Relaxed point defects in OAl2Si34C35 (Fmm2)

Each is one defect in a periodic cell, named by the atoms that it adds and removes. Nearby atoms may have rearranged, and its site needn't be the most stable one. Unless it was free, the lattice is the bulk crystal's, which may come from another functional.

One interstitial C atom (Al2C36OSi34, charge -4), loosely relaxed in r2SCAN:
73
Lattice="0 0 8.7317 -9.2529 0 4.3659 0 -9.2577 4.3659" pbc="T T T"
C -1.538 -1.529 2.239
Si -3.06 -1.501 3.269
C -3.054 -6.13 4.387
C -3.099 -3.054 4.381
C -6.161 -3.016 4.392
C -0.009 -7.592 4.463
Al -1.401 -9.03 5.398
Si -4.598 -6.114 5.48
Si -1.558 -3.066 5.48
Si -7.733 -3.009 5.481
Si -4.632 -3.03 5.475
Si -1.545 -6.124 5.56
C -4.637 -1.496 6.549
C -1.591 -1.533 6.537
C -4.611 -7.654 6.557
C -7.709 -4.585 6.569
C -4.626 -4.571 6.573
C -1.574 -4.555 6.607
C -7.71 -1.526 6.602
C -1.565 -7.565 6.725
Si -6.192 -7.667 7.624
Si -9.249 -1.522 7.636
Si -6.187 -1.499 7.633
Si -3.092 -7.654 7.693
Si -9.25 -4.639 7.694
Si -6.18 -4.588 7.66
Si -3.099 -4.552 7.678
Si -3.095 -1.476 7.651
C -6.157 -9.195 8.679
C -3.107 -9.232 8.737
C -6.147 -3.053 8.744
C -6.195 -6.132 8.751
C -3.136 -6.079 8.757
C -9.25 -3.076 8.777
C -3.086 -3.018 8.76
C -9.251 -6.06 8.937
O -0.004 -0.695 9.001
Si -4.665 -9.206 9.812
Si -1.542 -9.238 9.813
Al -7.855 -9.029 9.759
Si -4.651 -6.115 9.845
Si -1.564 -6.095 9.81
Si -7.687 -3.067 9.843
Si -4.617 -3.027 9.842
Si -1.514 -3.01 9.846
Si -7.704 -6.119 9.925
C -1.633 -7.645 10.773
C -4.638 -7.655 10.921
C -4.621 -4.568 10.937
C -1.537 -4.587 10.936
C -7.656 -1.534 10.897
C -4.61 -1.494 10.917
C -7.671 -4.556 10.972
C -7.686 -7.563 11.086
Si -9.249 -1.465 11.902
Si -3.056 -7.666 11.993
Si -9.25 -4.594 12.031
Si -6.147 -4.55 12.043
Si -3.068 -4.59 12.026
Si -6.153 -1.476 12.012
Si -6.158 -7.653 12.055
Si -9.251 -7.644 12.068
C -3.092 -9.194 13.05
C -9.251 -9.237 13.092
C -6.143 -9.23 13.102
C -9.251 -6.102 13.139
C -6.112 -6.079 13.12
C -9.249 -3.093 13.07
Si -7.707 -9.237 14.177
Si -4.586 -9.205 14.179
Si -7.685 -6.094 14.174
C -7.615 -7.639 15.139
Si -9.249 -8.124 15.902

One interstitial C atom (Al2C36OSi34, charge +1, atomic moments summing to 0.6 μB), loosely relaxed in r2SCAN:
73
Lattice="0 0 8.7317 -9.2529 0 4.3659 0 -9.2577 4.3659" pbc="T T T"
Al -1.306 -0.007 1.226
C -1.513 -1.62 2.264
Si -3.072 -1.506 3.284
C -0.006 -6.184 4.387
C -3.095 -6.022 4.397
C -6.175 -3.061 4.379
C -3.098 -3.03 4.382
Si -1.526 -3.11 5.423
Si -4.645 -6.116 5.481
Si -1.551 -6.136 5.48
Si -7.708 -3.063 5.489
Si -4.643 -3.071 5.465
C -1.505 -1.572 6.494
C -4.66 -7.637 6.598
C -1.54 -7.629 6.584
C -7.712 -4.619 6.559
C -4.637 -4.601 6.577
C -1.547 -4.609 6.563
C -7.724 -1.581 6.602
C -4.621 -1.534 6.574
Si -3.05 -1.828 7.535
Si -9.247 -4.626 7.645
Si -6.175 -7.673 7.691
Si -3.086 -7.706 7.653
Si -0.009 -7.658 7.671
Si -3.09 -4.688 7.656
Si -6.181 -4.598 7.66
Si -0.008 -4.598 7.656
Si -9.238 -1.567 7.686
Si -6.186 -1.531 7.668
C -2.574 -0.497 8.617
C -6.081 -9.234 8.694
C -3.075 -9.236 8.744
C -0.032 -9.233 8.747
C -3.095 -6.196 8.761
C -6.196 -6.128 8.758
C -0.009 -6.127 8.774
C -3.083 -3.202 8.756
C -9.231 -3.116 8.758
C -6.167 -3.062 8.757
C -0.008 -3.026 8.756
Si -4.602 -9.233 9.835
Si -1.562 -9.249 9.825
Si -4.652 -6.127 9.826
Si -1.549 -6.144 9.84
Si -7.704 -3.077 9.844
Si -4.63 -3.071 9.828
Al -7.595 -9.233 9.877
Si -7.721 -6.136 9.863
Si -1.546 -3.09 9.857
C -4.66 -7.665 10.915
C -7.718 -4.592 10.942
C -4.635 -4.592 10.934
C -1.546 -4.624 10.939
C -7.708 -1.506 10.933
C -4.615 -1.508 10.895
C -1.563 -7.712 10.966
C -7.745 -7.624 10.962
Si -9.245 -1.597 11.945
Si -6.21 -7.67 12.021
Si -3.138 -7.449 11.972
Si -6.177 -4.602 12.026
Si -3.095 -4.539 12.018
Si -6.148 -1.516 12.026
C -6.256 -9.227 13.104
C -6.173 -6.144 13.121
C -3.444 -8.788 13.171
Si -7.766 -9.233 14.195
Si -7.712 -6.142 14.207
Si -4.839 -9.172 14.291
C -7.722 -7.703 15.306
Si -9.249 -7.631 16.334
O -9.145 -9.221 17.349

One interstitial C atom (Al2C36OSi34, charge +3, atomic moments summing to 0.5 μB), loosely relaxed in r2SCAN:
73
Lattice="0 0 8.7317 -9.2529 0 4.3659 0 -9.2577 4.3659" pbc="T T T"
C -0.003 -1.938 1.459
C -1.356 -1.61 2.124
Si -0.002 -4.625 3.267
Si -3.091 -1.56 3.298
Si 0.001 -1.547 3.503
C -3.052 -0.007 4.333
C -3.083 -6.165 4.366
C -0.001 -6.175 4.363
C -3.062 -3.09 4.366
C -0.002 -3.119 4.421
Al -1.602 -9.174 5.425
Si -4.622 -6.174 5.449
Si -1.547 -6.162 5.461
Si -7.569 -3.205 5.452
Si -4.616 -3.096 5.455
Si -1.551 -3.089 5.486
C -4.618 -7.711 6.521
C -4.628 -4.63 6.541
C -7.898 -1.613 6.493
C -4.674 -1.55 6.516
C -1.518 -7.638 6.58
C -7.702 -4.656 6.553
C -1.54 -4.6 6.581
C -1.556 -1.515 6.55
Si -0.002 -1.496 7.539
Si -6.138 -7.707 7.627
Si -3.076 -7.703 7.617
Si -0.001 -7.683 7.633
Si -3.107 -4.651 7.635
Si -0.002 -4.727 7.613
Si -6.156 -4.643 7.648
Si -3.129 -1.526 7.63
Si -6.163 -1.56 7.664
C -6.106 -9.256 8.654
C -6.172 -6.165 8.732
C -3.095 -6.177 8.729
C -6.193 -3.09 8.733
C -3.124 -3.092 8.701
C -6.201 -0.007 8.701
C 0 -9.219 8.765
C -0.001 -6.155 8.773
C -0.002 -2.81 8.908
Si -4.632 -9.251 9.79
Al -7.651 -9.175 9.793
Si -1.559 -9.231 9.821
Si -7.708 -6.161 9.827
Si -4.633 -6.175 9.814
Si -1.567 -6.183 9.816
Si -1.688 -3.204 9.816
Si -4.64 -3.097 9.821
Si -7.704 -3.088 9.852
C -4.635 -7.711 10.886
C -1.553 -7.713 10.917
C -7.735 -7.637 10.946
C -1.554 -4.655 10.919
C -7.716 -4.599 10.948
C -4.628 -4.632 10.906
C -4.581 -1.551 10.881
C -7.699 -1.515 10.918
Si 0 -7.608 11.913
Si -6.177 -7.703 11.983
Si -3.116 -7.707 11.994
Si -6.149 -4.651 12.002
Si -3.1 -4.644 12.014
Si -6.127 -1.526 11.994
O -0.001 -9.18 12.912
C -3.148 -9.256 13.02
C -6.16 -6.177 13.095
C -6.132 -3.092 13.067
Si -4.623 -9.251 14.156
Si -7.696 -9.231 14.187
Si -7.689 -6.184 14.182
C -7.7 -7.714 15.283

One interstitial C atom (Al2C36OSi34, charge -1, atomic moments summing to 0.6 μB), relaxed in r2SCAN:
73
Lattice="0 0 8.7317 -9.2529 0 4.3659 0 -9.2577 4.3659" pbc="T T T"
C -1.562 -1.655 2.277
Si -3.092 -1.578 3.285
C -3.111 -3.116 4.362
O -9.245 0 5.208
Si -4.597 -6.156 5.445
Si -4.635 -3.09 5.444
Si -1.556 -3.111 5.414
Si -1.536 -6.175 5.46
Si -7.693 -3.069 5.459
Al -1.7 -9.251 5.66
C -4.609 -7.7 6.521
C -7.696 -4.633 6.53
C -4.615 -4.623 6.536
C -1.534 -4.612 6.531
C -1.566 -1.567 6.457
C -4.619 -1.546 6.521
C -1.562 -7.59 6.642
C -7.667 -1.654 6.642
Si -6.157 -7.713 7.608
Si -9.242 -4.633 7.622
Si -6.152 -4.637 7.622
Si -3.078 -4.61 7.623
Si -9.241 -1.58 7.643
Si -3.073 -1.533 7.61
Si -3.091 -7.668 7.651
Si -6.138 -1.577 7.65
C -6.127 -9.252 8.659
C -3.083 -9.252 8.705
C -9.241 -6.192 8.712
C -6.166 -6.173 8.709
C -3.11 -6.13 8.728
C -9.242 -3.119 8.735
C -6.119 -3.116 8.725
C -3.063 -3.073 8.711
Si -4.62 -9.252 9.789
Si -1.54 -9.252 9.768
Si -7.693 -6.175 9.825
Si -4.634 -6.156 9.811
Si -1.556 -6.135 9.782
Si -7.674 -3.11 9.778
Si -4.597 -3.09 9.811
Si -1.536 -3.07 9.826
Al -7.533 -9.251 10.022
C -1.565 -7.68 10.825
C -7.664 -1.566 10.821
C -4.619 -7.7 10.887
C -7.696 -4.612 10.895
C -4.616 -4.623 10.902
C -1.535 -4.633 10.897
C -4.609 -1.545 10.886
C -7.667 -7.591 11.006
Si -9.241 -1.645 11.82
Si -9.241 -7.665 12.009
Si -6.138 -7.668 12.016
Si -3.073 -7.713 11.976
Si -9.241 -4.612 11.988
Si -6.153 -4.61 11.988
Si -3.079 -4.637 11.989
Si -6.157 -1.532 11.973
C -3.101 -9.252 13.027
C -9.242 -9.252 13.065
C -6.145 -9.252 13.072
C -3.064 -6.172 13.077
C -9.242 -6.126 13.103
C -6.12 -6.13 13.092
C -9.241 -3.052 13.078
C -6.168 -3.072 13.075
Si -7.69 -9.252 14.133
Si -7.674 -6.135 14.146
Si -4.611 -9.251 14.155
C -7.665 -7.68 15.189
Si -9.24 -7.601 16.188
C -9.237 -9.251 16.93

One interstitial C atom (Al2C36OSi34, charge -3, atomic moments summing to 0.4 μB), loosely relaxed in r2SCAN:
73
Lattice="0 0 8.7317 -9.2529 0 4.3659 0 -9.2577 4.3659" pbc="T T T"
C -1.526 -1.52 2.219
Si -3.057 -1.494 3.262
C -3.054 -6.128 4.388
C -6.161 -3.016 4.394
C -3.093 -3.047 4.378
C -0.002 -7.59 4.5
Al -1.397 -9.028 5.377
Si -4.597 -6.113 5.483
Si -1.555 -3.063 5.471
Si -7.719 -3.021 5.492
Si -4.628 -3.026 5.475
Si -1.554 -6.115 5.566
C -1.557 -1.522 6.547
C -4.611 -7.653 6.559
C -7.709 -4.594 6.574
C -4.626 -4.568 6.572
C -1.577 -4.548 6.61
C -7.723 -1.519 6.584
C -4.633 -1.495 6.552
C -1.567 -7.565 6.72
Si -6.18 -7.667 7.633
Si -9.251 -1.521 7.633
Si -6.191 -1.494 7.627
Si -3.09 -7.652 7.692
Si -9.251 -4.637 7.695
Si -6.176 -4.589 7.662
Si -3.104 -4.549 7.68
Si -3.092 -1.472 7.657
C -6.153 -9.192 8.681
C -3.106 -9.232 8.74
C -6.155 -3.047 8.744
C -6.195 -6.129 8.752
C -3.137 -6.079 8.76
C -9.251 -3.074 8.769
C -3.087 -3.016 8.761
O 0 -0.646 8.844
C -9.25 -6.047 8.956
Al -7.854 -9.029 9.743
Si -4.664 -9.205 9.816
Si -1.546 -9.24 9.796
Si -4.652 -6.113 9.849
Si -1.569 -6.093 9.802
Si -7.694 -3.063 9.836
Si -4.621 -3.025 9.842
Si -7.695 -6.114 9.933
Si -1.529 -3.021 9.857
C -1.628 -7.654 10.776
C -4.637 -7.653 10.924
C -4.622 -4.565 10.938
C -1.54 -4.595 10.94
C -7.691 -1.521 10.912
C -4.615 -1.494 10.919
C -7.671 -4.549 10.976
C -7.682 -7.566 11.086
Si -9.25 -1.663 11.943
Si -3.066 -7.667 12.001
Si -9.251 -4.625 12.026
Si -3.072 -4.589 12.029
Si -6.144 -4.549 12.045
Si -6.156 -1.471 12.021
Si -6.159 -7.653 12.057
Si -9.251 -7.648 12.063
C -9.251 -9.239 13.095
C -6.143 -9.232 13.106
C -3.096 -9.192 13.051
C -9.251 -6.115 13.141
C -6.111 -6.08 13.124
C -9.25 -3.144 13.101
Si -7.704 -9.241 14.161
Si -4.586 -9.204 14.184
Si -7.68 -6.093 14.168
C -7.618 -7.652 15.142
Si -9.249 -7.967 15.926

O in place of one C atom (Al2C34O2Si34, charge +1, atomic moments summing to 0.4 μB), loosely relaxed in r2SCAN:
72
Lattice="0 0 8.7317 -9.2529 0 4.3659 0 -9.2577 4.3659" pbc="T T T"
C -1.522 -1.601 2.215
Si 0 -4.638 3.278
Si 0 -1.585 3.27
Si -3.076 -1.549 3.257
C -3.091 -3.091 4.348
C 0.001 -6.194 4.381
C 0 -3.111 4.374
C -3.076 -0.004 4.358
C 0 -0.015 4.375
Si -4.631 -3.088 5.449
Si -1.553 -3.076 5.438
Si -4.63 -0.002 5.441
Si -1.553 -0.006 5.443
Al -1.58 -9.251 5.481
Si -4.624 -6.171 5.466
Si -1.55 -6.17 5.474
Si -7.694 -3.082 5.478
C -4.611 -7.708 6.537
C -7.731 -4.66 6.527
C -4.626 -4.631 6.549
C -1.581 -4.615 6.527
C -4.635 -1.55 6.526
C -1.565 -1.525 6.54
C -1.509 -7.631 6.62
C -7.727 -1.601 6.582
Si -0.001 -4.266 7.4
Si 0.001 -1.686 7.503
Si -0.001 -7.783 7.632
Si -6.134 -7.722 7.648
Si -3.077 -7.719 7.643
Si -6.164 -4.636 7.638
Si -3.091 -4.622 7.649
Si -6.176 -1.549 7.625
Si -3.113 -1.532 7.636
C -6.119 -9.254 8.677
C -6.166 -6.172 8.731
C -3.052 -6.175 8.739
C -6.16 -3.091 8.719
C -3.076 -3.085 8.725
C -6.176 -0.004 8.726
O 0 -6.371 8.915
Al -7.672 -9.252 9.846
Si -7.703 -6.17 9.84
Si -4.629 -6.17 9.831
Si -7.702 -3.075 9.804
Si -4.622 -3.088 9.816
Si -1.556 -3.082 9.843
Si -7.7 -0.007 9.809
Si -4.623 -0.002 9.807
Si -1.591 -6.203 9.882
C -4.64 -7.708 10.902
C -1.535 -7.736 10.931
C -1.519 -4.66 10.891
C -7.672 -4.616 10.894
C -4.626 -4.632 10.915
C -4.617 -1.551 10.894
C -7.686 -1.524 10.906
C -7.743 -7.632 10.986
Si -6.176 -7.72 12.01
Si -3.118 -7.723 12.015
Si 0 -7.671 11.983
Si -6.161 -4.624 12.014
Si -3.087 -4.636 12.002
Si -6.139 -1.531 12.001
C -3.133 -9.255 13.044
O 0.001 -9.177 12.993
C -6.2 -6.175 13.106
C -3.087 -6.171 13.097
C -6.175 -3.086 13.09
C -9.251 -3.032 13.148
Si -7.661 -6.203 14.25
C -7.715 -7.738 15.298

O in place of one Al atom (AlC35O2Si34, charge +1), loosely relaxed in r2SCAN:
72
Lattice="0 0 8.7317 -9.2529 0 4.3659 0 -9.2577 4.3659" pbc="T T T"
Al -1.558 -0.005 1.07
C -1.522 -1.597 2.208
Si 0.001 -4.641 3.267
Si -3.072 -1.551 3.28
Si -0.01 -1.511 3.26
C -3.088 -6.184 4.387
C -0.005 -6.233 4.363
C -3.085 -3.097 4.364
C -3.095 -0.004 4.367
C -0.006 -0.005 4.38
C -6.208 -0.005 4.51
Si -1.545 -3.085 5.443
Si -7.701 -3.038 5.423
Si -4.629 -6.185 5.485
Si -1.546 -6.175 5.479
Si -4.62 -3.1 5.46
Si -4.591 -0.006 5.513
Si -1.56 -0.006 5.453
O -7.388 -0.011 5.708
C -7.71 -4.587 6.549
C -1.534 -4.612 6.545
C -1.56 -1.547 6.536
C -7.629 -1.428 6.534
C -4.647 -7.742 6.593
C -1.521 -7.669 6.573
C -4.626 -4.633 6.558
C -4.614 -1.566 6.553
Si -0.01 -7.757 7.628
Si -3.071 -7.716 7.644
Si -6.166 -4.614 7.642
Si -3.082 -4.625 7.648
Si -0.037 -1.553 7.583
Si -6.207 -7.707 7.686
Si -6.114 -1.529 7.675
Si -3.095 -1.545 7.656
O -0.185 -0.006 8.439
C -6.167 -6.161 8.731
C -3.084 -6.172 8.731
C -9.225 -3.089 8.717
C -6.169 -3.081 8.744
C -0.005 -3.036 8.729
C -3.156 -0.005 8.688
C -3.088 -3.086 8.752
C -6.164 -0.006 8.766
Si -7.701 -6.229 9.79
Si -4.62 -6.167 9.826
Si -1.544 -6.182 9.81
Si -7.709 -3.108 9.826
Si -1.546 -3.092 9.846
Si -7.714 -0.005 9.822
Si -4.622 -0.006 9.841
Si -4.629 -3.082 9.85
C -7.631 -7.832 10.907
C -4.616 -7.703 10.918
C -1.56 -7.721 10.901
C -7.708 -4.679 10.914
C -1.536 -4.656 10.912
C -4.628 -4.635 10.924
C -7.728 -1.541 10.936
C -4.647 -1.527 10.959
Si -0.037 -7.716 11.949
Si -6.114 -7.741 12.042
Si -3.095 -7.723 12.021
Si -6.166 -4.654 12.01
Si -9.25 -4.627 11.999
Si -3.084 -4.644 12.015
Si -6.208 -1.561 12.053
C -9.225 -6.179 13.084
C -6.169 -6.189 13.11
C -6.166 -3.107 13.096
Si -7.708 -6.159 14.192
C -7.729 -7.728 15.303

O in place of one Al atom (AlC35O2Si34, charge -1), loosely relaxed in r2SCAN:
72
Lattice="0 0 8.7317 -9.2529 0 4.3659 0 -9.2577 4.3659" pbc="T T T"
C -1.515 -1.592 2.211
Si -3.068 -1.542 3.267
Si -0.002 -1.549 3.279
C -6.044 -0.03 4.27
C -3.083 -6.172 4.371
C -0.005 -6.222 4.366
C -3.089 -3.087 4.37
C -3.072 -0.001 4.366
Al -1.527 -9.248 5.446
Si -4.624 -6.172 5.47
Si -1.545 -6.178 5.477
Si -7.702 -3.069 5.459
Si -4.632 -3.089 5.459
Si -1.546 -3.088 5.454
Si -4.642 -0.009 5.454
O -7.467 -0.312 5.87
C -1.538 -4.616 6.549
C -4.628 -1.556 6.546
C -1.547 -1.544 6.539
C -4.625 -7.713 6.551
C -1.526 -7.655 6.585
C -7.709 -4.618 6.56
C -4.626 -4.627 6.559
C -7.666 -1.561 6.598
Si -3.074 -7.715 7.637
Si -9.252 -4.644 7.645
Si -3.083 -4.628 7.646
Si -3.097 -1.537 7.641
Si -0.008 -1.543 7.59
Si -6.179 -7.741 7.665
Si -0.007 -7.693 7.652
Si -6.166 -4.633 7.656
Si -6.137 -1.562 7.679
C -0.001 -9.256 8.736
C -6.178 -6.176 8.73
C -3.095 -6.17 8.738
C -9.239 -3.101 8.746
C -3.074 -3.092 8.734
C -6.169 -0.005 8.744
C -3.137 -0.001 8.681
C -0.009 -6.14 8.768
C -6.154 -3.101 8.762
Si -1.547 -9.257 9.809
Si -7.711 -6.215 9.833
Si -4.639 -6.181 9.823
Si -1.556 -6.161 9.828
Si -7.705 -3.092 9.836
Si -4.611 -3.101 9.835
Si -1.541 -3.079 9.843
Si -7.708 -0.001 9.811
Si -4.619 -0.002 9.817
C -4.642 -7.717 10.905
C -1.557 -7.712 10.904
C -7.714 -4.628 10.916
C -4.626 -4.642 10.925
C -1.544 -4.635 10.924
C -4.61 -1.559 10.902
C -7.714 -1.529 10.919
C -7.727 -7.587 11.04
Si -6.181 -7.726 12.008
Si -3.11 -7.725 12.004
Si -0.019 -7.708 11.955
Si -9.25 -4.614 12.01
Si -6.172 -4.645 12.015
Si -3.088 -4.634 12.017
Si -6.159 -1.545 12.008
O -0.189 -9.252 12.795
C -6.16 -6.177 13.122
C -6.169 -3.097 13.091
C -9.251 -3.029 13.1
Si -7.71 -6.166 14.199
C -7.721 -7.729 15.29

O in place of one Al atom (AlC35O2Si34, charge -3), loosely relaxed in r2SCAN:
72
Lattice="0 0 8.7317 -9.2529 0 4.3659 0 -9.2577 4.3659" pbc="T T T"
C -1.472 -1.589 2.212
Si -3.035 -1.535 3.244
C -6.052 -0.013 4.275
C -0.01 -6.232 4.358
C -3.085 -3.092 4.355
C -3.057 -0.003 4.359
Si -4.629 -6.19 5.441
Si -1.547 -3.106 5.439
Si -4.667 -0.023 5.416
Si -1.533 -0.011 5.426
Al -1.203 -9.182 5.519
Si -1.553 -6.179 5.487
Si -7.685 -3.054 5.491
Si -4.627 -3.082 5.45
C -4.621 -7.706 6.523
C -7.701 -4.678 6.539
C -4.625 -4.64 6.539
C -4.608 -1.561 6.544
C -1.545 -1.572 6.504
C -1.563 -7.603 6.638
C -1.543 -4.621 6.552
C -7.676 -1.752 6.678
Si -3.093 -7.709 7.637
Si -9.241 -4.648 7.637
Si -6.169 -4.646 7.642
Si -3.086 -4.634 7.645
Si -9.182 -1.578 7.62
Si -6.18 -1.584 7.616
Si -3.072 -1.525 7.644
Si -6.158 -7.78 7.664
Si -0.057 -7.646 7.716
O -0.207 -0.055 8.257
C -6.179 -6.188 8.728
C -3.114 -6.165 8.749
C -3.061 -3.096 8.729
C -9.238 -0.001 8.73
C -6.144 -0.035 8.728
C -0.023 -6.114 8.798
C -9.25 -3.13 8.767
C -6.124 -3.121 8.759
Si -7.722 -6.16 9.828
Si -4.648 -6.19 9.833
Si -1.571 -6.148 9.838
Si -7.685 -3.098 9.816
Si -4.601 -3.103 9.83
Si -1.519 -3.062 9.836
Si -7.688 -0.017 9.796
Si -4.567 -0.012 9.799
O -8.442 -8.647 10.211
C -4.636 -7.734 10.902
C -1.552 -7.707 10.887
C -7.707 -4.617 10.922
C -4.622 -4.649 10.927
C -1.546 -4.624 10.923
C -7.689 -1.551 10.895
C -4.587 -1.569 10.89
C -7.847 -7.628 10.978
Si -9.247 -1.584 11.9
Si -6.207 -7.779 11.966
Si -3.09 -7.747 12.009
Si -9.252 -4.611 12.02
Si -6.168 -4.635 12.014
Si -3.084 -4.633 12.012
Si -6.14 -1.508 12.03
C -3.037 -9.255 13.079
C -6.185 -6.204 13.073
C -3.078 -6.173 13.089
C -6.158 -3.1 13.089
C -9.237 -3.037 13.087
Si -7.708 -6.191 14.199
C -7.702 -7.753 15.27
Si -9.247 -7.73 16.296

O in place of one Al atom (AlC35O2Si34, charge -2, atomic moments summing to 0.6 μB), loosely relaxed in r2SCAN:
72
Lattice="0 0 8.7317 -9.2529 0 4.3659 0 -9.2577 4.3659" pbc="T T T"
C -1.486 -1.59 2.211
Si -3.05 -1.533 3.245
C -6.074 -0.019 4.288
C -0.008 -6.246 4.354
C -3.086 -3.087 4.351
C -3.061 0 4.355
Si -4.622 -6.181 5.442
Si -7.684 -3.077 5.445
Si -4.623 -3.081 5.446
Si -1.549 -3.098 5.437
Si -4.667 -0.013 5.411
Si -1.544 -0.003 5.432
Al -1.282 -9.199 5.501
Si -1.552 -6.176 5.478
C -4.621 -7.704 6.522
C -7.701 -4.651 6.546
C -4.624 -4.632 6.536
C -1.539 -4.614 6.542
C -4.606 -1.552 6.538
C -1.543 -1.561 6.508
C -1.553 -7.608 6.62
C -7.678 -1.766 6.704
Si -3.089 -7.708 7.63
Si -9.248 -4.653 7.636
Si -6.161 -4.647 7.641
Si -3.084 -4.63 7.637
Si 0.001 -4.612 7.642
Si -6.132 -1.561 7.641
Si -9.23 -1.544 7.647
Si -3.07 -1.524 7.64
Si -6.157 -7.78 7.664
Si -0.049 -7.656 7.705
O -0.188 -0.027 8.289
C -6.176 -6.189 8.721
C -3.108 -6.163 8.737
C -6.138 -3.113 8.745
C -3.06 -3.091 8.723
C -6.144 -0.02 8.73
C -0.023 -6.111 8.788
C -9.244 -3.127 8.752
Si -7.716 -6.201 9.821
Si -4.642 -6.19 9.822
Si -1.572 -6.148 9.828
Si -7.691 -3.103 9.818
Si -4.599 -3.099 9.822
Si -1.527 -3.066 9.836
Si -7.689 -0.008 9.801
Si -4.567 -0.005 9.804
O -8.392 -8.838 10.4
C -4.633 -7.729 10.901
C -1.554 -7.703 10.883
C -7.706 -4.639 10.914
C -4.624 -4.644 10.912
C -1.545 -4.627 10.919
C -4.595 -1.566 10.884
C -7.689 -1.548 10.894
C -7.814 -7.673 10.999
Si -0.002 -7.722 11.913
Si -9.247 -1.563 11.902
Si -6.187 -7.757 11.981
Si -3.09 -7.737 12.003
Si -6.163 -4.64 12.003
Si -3.086 -4.629 12.004
Si -6.14 -1.506 12.023
C -9.244 -9.25 13.116
C -3.049 -9.253 13.069
C -6.176 -6.192 13.08
C -3.078 -6.168 13.085
C -6.156 -3.098 13.077
C -9.24 -3.026 13.083
Si -7.708 -6.178 14.188
C -7.7 -7.735 15.267

O in place of one Si atom (Al2C35O2Si33, charge +2), loosely relaxed in r2SCAN:
72
Lattice="0 0 8.7317 -9.2529 0 4.3659 0 -9.2577 4.3659" pbc="T T T"
Al -1.531 -0.03 1.069
C -1.544 -1.627 2.256
Si -0.022 -4.573 3.229
Si -0.005 -1.553 3.278
Si -3.075 -1.526 3.3
C -0.089 -6.248 4.204
C -6.112 -0.013 4.318
C -3.126 -6.153 4.378
C -3.106 -3.077 4.396
C -0.011 -3.116 4.402
Si -1.6 -6.19 5.435
Al -7.716 -0.044 5.447
Si -4.657 -6.153 5.47
Si -7.716 -3.088 5.463
Si -4.661 -3.081 5.463
Si -1.565 -3.068 5.463
C -4.622 -7.706 6.537
C -1.544 -4.644 6.527
C -4.65 -1.544 6.545
C -1.52 -7.677 6.567
C -7.718 -4.635 6.561
C -4.648 -4.624 6.56
C -7.719 -1.634 6.613
C -1.53 -1.53 6.591
Si -3.069 -7.699 7.643
Si -0.002 -7.695 7.631
Si -3.103 -4.617 7.63
Si -0.015 -4.646 7.62
Si -3.117 -1.523 7.632
Si -6.136 -7.723 7.685
Si -6.181 -4.618 7.657
Si -6.19 -1.553 7.652
Si 0 -1.604 7.659
C -6.173 -6.174 8.727
C -3.094 -6.166 8.745
C -0.015 -6.168 8.743
C -3.09 -3.086 8.723
C -0.007 -3.13 8.734
C -9.251 -0.002 8.74
C -3.126 -0.001 8.682
C -3.04 -9.221 8.786
C -6.169 -3.088 8.76
Si -4.629 -9.247 9.825
Si -7.731 -6.229 9.769
Si -4.64 -6.158 9.834
Si -1.552 -6.097 9.795
Si -7.716 -3.089 9.831
Si -4.626 -3.075 9.832
Si -1.562 -3.066 9.812
Si -7.738 -0.039 9.817
Si -1.481 -9.224 9.875
C -7.74 -7.687 10.924
C -4.615 -7.701 10.91
C -7.749 -4.665 10.871
C -4.64 -4.623 10.919
C -1.572 -4.616 10.928
C -7.724 -1.544 10.946
C -4.604 -1.537 10.915
C -1.422 -7.589 11.043
O -0.19 -7.315 11.856
Si -6.19 -7.707 11.992
Si -3.104 -7.687 12.048
Si -6.196 -4.631 11.985
Si -3.12 -4.602 12.02
Si -6.15 -1.537 12.003
C -6.181 -9.245 13.111
C -6.179 -6.172 13.095
C -6.188 -3.096 13.082
O -9.247 -0.34 13.172
Si -4.624 -9.25 14.181
Si -7.731 -6.115 14.161
C -7.579 -7.688 15.172

O in place of one Si atom (Al2C35O2Si33, charge -2), loosely relaxed in r2SCAN:
72
Lattice="0 0 8.7317 -9.2529 0 4.3659 0 -9.2577 4.3659" pbc="T T T"
C -1.519 -1.578 2.216
Si -0.022 -4.615 3.235
Si -3.037 -1.518 3.284
C -0.176 -6.175 4.273
C -6.094 -0.007 4.299
C -3.133 -6.137 4.374
C -3.085 -3.071 4.378
C -0.003 -3.104 4.386
Al -1.503 -9.227 5.399
Si -4.637 -3.09 5.448
Al -7.689 -0.05 5.433
Si -4.656 -6.169 5.459
Si -1.61 -6.138 5.484
Si -7.705 -3.113 5.472
Si -1.539 -3.067 5.471
C -4.576 -7.706 6.541
C -7.715 -4.654 6.543
C -4.625 -1.554 6.521
C -1.515 -7.639 6.569
C -4.643 -4.625 6.556
C -1.563 -4.596 6.565
C -7.707 -1.634 6.595
C -1.507 -1.512 6.585
Si -6.18 -7.738 7.585
Si -3.045 -7.699 7.632
Si 0 -7.696 7.644
Si -0.007 -4.656 7.639
Si -6.187 -4.641 7.644
Si -9.243 -1.553 7.646
Si -6.171 -1.561 7.629
Si -3.097 -1.516 7.629
Si -3.097 -4.612 7.652
C -6.183 -6.189 8.708
C -3.089 -6.161 8.748
C -6.158 -3.096 8.742
C -3.086 -3.064 8.723
C -6.161 -0.024 8.699
C -3.021 -9.216 8.783
C 0 -6.166 8.751
Si -7.765 -6.239 9.745
Si -4.621 -9.249 9.799
Si -4.651 -6.169 9.811
Si -1.53 -6.124 9.836
Si -7.71 -3.092 9.822
Si -4.616 -3.073 9.822
Si -1.544 -3.059 9.829
Si -1.449 -9.191 9.902
C -7.753 -7.683 10.909
C -4.66 -7.701 10.892
C -7.749 -4.659 10.862
C -4.632 -4.617 10.901
C -1.566 -4.592 10.901
C -7.698 -1.547 10.921
C -4.593 -1.534 10.907
C -1.544 -7.568 11.05
Si -6.206 -7.718 11.985
Si -3.154 -7.683 12.021
Si -6.189 -4.646 11.977
Si -3.099 -4.61 12.008
Si -9.217 -1.609 12.01
Si -6.137 -1.534 11.994
O -0.624 -7.431 12.266
C -3.128 -9.24 13.027
C -9.229 -9.252 13.103
C -6.179 -6.161 13.071
C -9.244 -3.125 13.095
C -6.176 -3.1 13.075
O -9.209 -0.387 13.179
Si -7.686 -9.219 14.204
Si -4.612 -9.243 14.163
Si -7.707 -6.234 14.217
C -7.583 -7.735 15.195
